Relaxed crystal structures

Ti2FeIr (P4/mmm), relaxed in r2SCAN:
{"group": "P4/mmm", "cell": {"a": 3.016, "c": 6.188}, "sites": [["Fe", "1a", 0, 0, 0], ["Ir", "1b", 0, 0, 0.5], ["Ti", "2h", 0.5, 0.5, 0.2355]]}

FeRhAl2 (P4/mmm), relaxed in r2SCAN:
{"group": "P4/mmm", "cell": {"a": 4.255, "c": 2.85}, "sites": [["Rh", "1a", 0, 0, 0], ["Fe", "1c", 0.5, 0.5, 0], ["Al", "2e", 0, 0.5, 0.5]]}

RbFeTe2 (I-4m2), relaxed in r2SCAN:
{"group": "I-4m2", "cell": {"a": 4.291, "c": 14.721}, "sites": [["Rb", "2a", 0, 0, 0], ["Fe", "2c", 0, 0.5, 0.25], ["Te", "4e", 0, 0, 0.3474]]}

FeRhAl2 (P4/mmm), no spin, relaxed in r2SCAN:
{"group": "P4/mmm", "cell": {"a": 2.903, "c": 5.845}, "sites": [["Fe", "1a", 0, 0, 0], ["Rh", "1b", 0, 0, 0.5], ["Al", "2h", 0.5, 0.5, 0.2328]]}

FeRhAl2 (P4/mmm), relaxed in revTPSS:
{"group": "P4/mmm", "cell": {"a": 4.134, "c": 2.896}, "sites": [["Rh", "1a", 0, 0, 0], ["Fe", "1c", 0.5, 0.5, 0], ["Al", "2e", 0, 0.5, 0.5]]}

Rh2FeAl (I4/mmm), relaxed in r2SCAN:
{"group": "I4/mmm", "cell": {"a": 4.183, "c": 6.093}, "sites": [["Fe", "2a", 0, 0, 0], ["Al", "2b", 0, 0, 0.5], ["Rh", "4d", 0, 0.5, 0.25]]}

HfFeRh2 (I4/mmm), relaxed in r2SCAN:
{"group": "I4/mmm", "cell": {"a": 4.253, "c": 6.724}, "sites": [["Fe", "2a", 0, 0, 0], ["Hf", "2b", 0, 0, 0.5], ["Rh", "4d", 0, 0.5, 0.25]]}

Rh2FeAl (P4/mmm), relaxed in r2SCAN:
{"group": "P4/mmm", "cell": {"a": 2.987, "c": 5.965}, "sites": [["Fe", "1a", 0, 0, 0], ["Al", "1b", 0, 0, 0.5], ["Rh", "2h", 0.5, 0.5, 0.2521]]}

Rh2FeAl (P4/mmm), relaxed in r2SCAN:
{"group": "P4/mmm", "cell": {"a": 4.226, "c": 2.963}, "sites": [["Al", "1a", 0, 0, 0], ["Fe", "1c", 0.5, 0.5, 0], ["Rh", "2e", 0, 0.5, 0.5]]}
